Relaxed structures: Fm-3m Rb2Se(110) on Pm-3m CsPbCl3(110)

1 cell of Rb2Se(110) on 1 of CsPbCl3(110), with [1-10] along [001]; the film is strained by −0.5% and −0.5% in the plane and +0.5% along its normal. The learned potential PET-MAD placed the film on the substrate, for up to three pairs of terminations. DFT then relaxed up to 6 Å on each side of the interface, with the rest of the substrate held and the rest of the film rigid, and the same atoms of each slab alone.

The interface (15 Cl, 5 Cs, 5 Pb, 14 Rb and 7 Se atoms), relaxed in r2SCAN+rVV10:
46
Lattice="5.6251 0 0 0 7.9551 0 0 0 50.4" pbc="T T F"
Cl 2.805 6.743 6.705
Pb 2.804 4.307 7.799
Cl 5.623 4.157 8.231
Cs 5.62 0.031 8.306
Cl 2.805 1.853 9.718
Cl 2.815 5.548 10.182
Cl 0 0 11.86
Pb 2.813 0 11.86
Cs 0 3.978 11.86
Cl 2.813 1.989 13.849
Cl 2.813 5.966 13.849
Cs 0 0 15.838
Cl 0 3.978 15.838
Pb 2.813 3.978 15.838
Cl 2.813 1.989 17.827
Cl 2.813 5.966 17.827
Cl 0 0 19.816
Pb 2.813 0 19.816
Cs 0 3.978 19.816
Cl 2.806 5.601 21.456
Cl 2.814 1.389 22.401
Cs 0.007 7.212 23.05
Cl 5.621 3.725 23.74
Pb 2.804 3.744 24.214
Cl 2.815 6.521 25.547
Rb 5.59 0.798 26.509
Se 2.784 2.768 26.792
Rb 5.61 4.941 26.765
Rb 2.804 5.037 29.415
Se 5.614 6.98 29.518
Rb 2.806 0.917 29.562
Rb 5.618 1.048 32.301
Se 2.805 3.037 32.301
Rb 5.618 5.026 32.301
Rb 2.805 1.048 35.141
Rb 2.805 5.026 35.141
Se 5.618 7.014 35.141
Rb 5.618 1.048 37.98
Se 2.805 3.037 37.98
Rb 5.618 5.026 37.98
Rb 2.799 1.039 40.769
Rb 2.802 5.036 40.772
Se 5.608 7.016 40.926
Se 2.793 3.039 43.481
Rb 5.614 1.15 43.688
Rb 5.61 4.931 43.695

The strained slab of Fm-3m Rb2Se(110) alone (14 Rb and 7 Se atoms), relaxed in r2SCAN+rVV10:
21
Lattice="5.6251 0 0 0 7.9551 0 0 0 30.24" pbc="T T F"
Rb 5.609 1.14 6.569
Rb 5.609 4.915 6.582
Se 2.793 3.032 6.777
Se 5.609 7.019 9.356
Rb 2.801 1.028 9.491
Rb 2.804 5.034 9.481
Rb 5.618 1.048 12.278
Se 2.805 3.037 12.278
Rb 5.618 5.026 12.278
Rb 2.805 1.048 15.117
Rb 2.805 5.026 15.117
Se 5.618 7.014 15.117
Rb 5.618 1.048 17.957
Se 2.805 3.037 17.957
Rb 5.618 5.026 17.957
Rb 2.799 1.039 20.746
Rb 2.802 5.036 20.749
Se 5.608 7.016 20.902
Se 2.793 3.039 23.457
Rb 5.614 1.15 23.665
Rb 5.61 4.931 23.671
